Relaxed crystal structures

ThSnOS2 (P4/nmm), relaxed in r2SCAN+rVV10:
{"group": "P4/nmm", "origin": 2, "cell": {"a": 3.983, "c": 13.065}, "sites": [["Th", "2c", 0.25, 0.25, 0.1033], ["Sn", "2c", 0.25, 0.25, 0.6217], ["O", "2a", 0.75, 0.25, 0], ["S", "2c", 0.25, 0.25, 0.3306], ["S", "2c", 0.25, 0.25, 0.8182]]}

ThSnOSe2 (P4/nmm), relaxed in r2SCAN+rVV10:
{"group": "P4/nmm", "origin": 2, "cell": {"a": 4.077, "c": 13.426}, "sites": [["Th", "2c", 0.25, 0.25, 0.0977], ["Sn", "2c", 0.25, 0.25, 0.6147], ["O", "2a", 0.75, 0.25, 0], ["Se", "2c", 0.25, 0.25, 0.3326], ["Se", "2c", 0.25, 0.25, 0.817]]}

TlPaOS2 (P4/nmm), relaxed in r2SCAN+rVV10:
{"group": "P4/nmm", "origin": 2, "cell": {"a": 3.953, "c": 12.736}, "sites": [["Pa", "2c", 0.25, 0.25, 0.1023], ["Tl", "2c", 0.25, 0.25, 0.6024], ["O", "2a", 0.75, 0.25, 0], ["S", "2c", 0.25, 0.25, 0.3047], ["S", "2c", 0.25, 0.25, 0.8285]]}

PbThOSe2 (P4/nmm), relaxed in r2SCAN+rVV10:
{"group": "P4/nmm", "origin": 2, "cell": {"a": 4.122, "c": 13.293}, "sites": [["Th", "2c", 0.25, 0.25, 0.097], ["Pb", "2c", 0.25, 0.25, 0.6072], ["O", "2a", 0.75, 0.25, 0], ["Se", "2c", 0.25, 0.25, 0.3382], ["Se", "2c", 0.25, 0.25, 0.8191]]}

ThGeOS2 (P4/nmm), relaxed in r2SCAN+rVV10:
{"group": "P4/nmm", "origin": 2, "cell": {"a": 3.93, "c": 12.423}, "sites": [["Th", "2c", 0.25, 0.25, 0.1106], ["Ge", "2c", 0.25, 0.25, 0.6164], ["O", "2a", 0.75, 0.25, 0], ["S", "2c", 0.25, 0.25, 0.3544], ["S", "2c", 0.25, 0.25, 0.8082]]}

ThSnOS2 (Cmcm), relaxed in r2SCAN+rVV10:
{"group": "Cmcm", "cell": {"a": 3.978, "b": 25.4, "c": 3.989}, "sites": [["Th", "4c", 0, 0.3032, 0.25], ["Sn", "4c", 0, 0.0558, 0.25], ["O", "4c", 0, 0.7501, 0.25], ["S", "4c", 0, 0.421, 0.25], ["S", "4c", 0, 0.1569, 0.25]]}
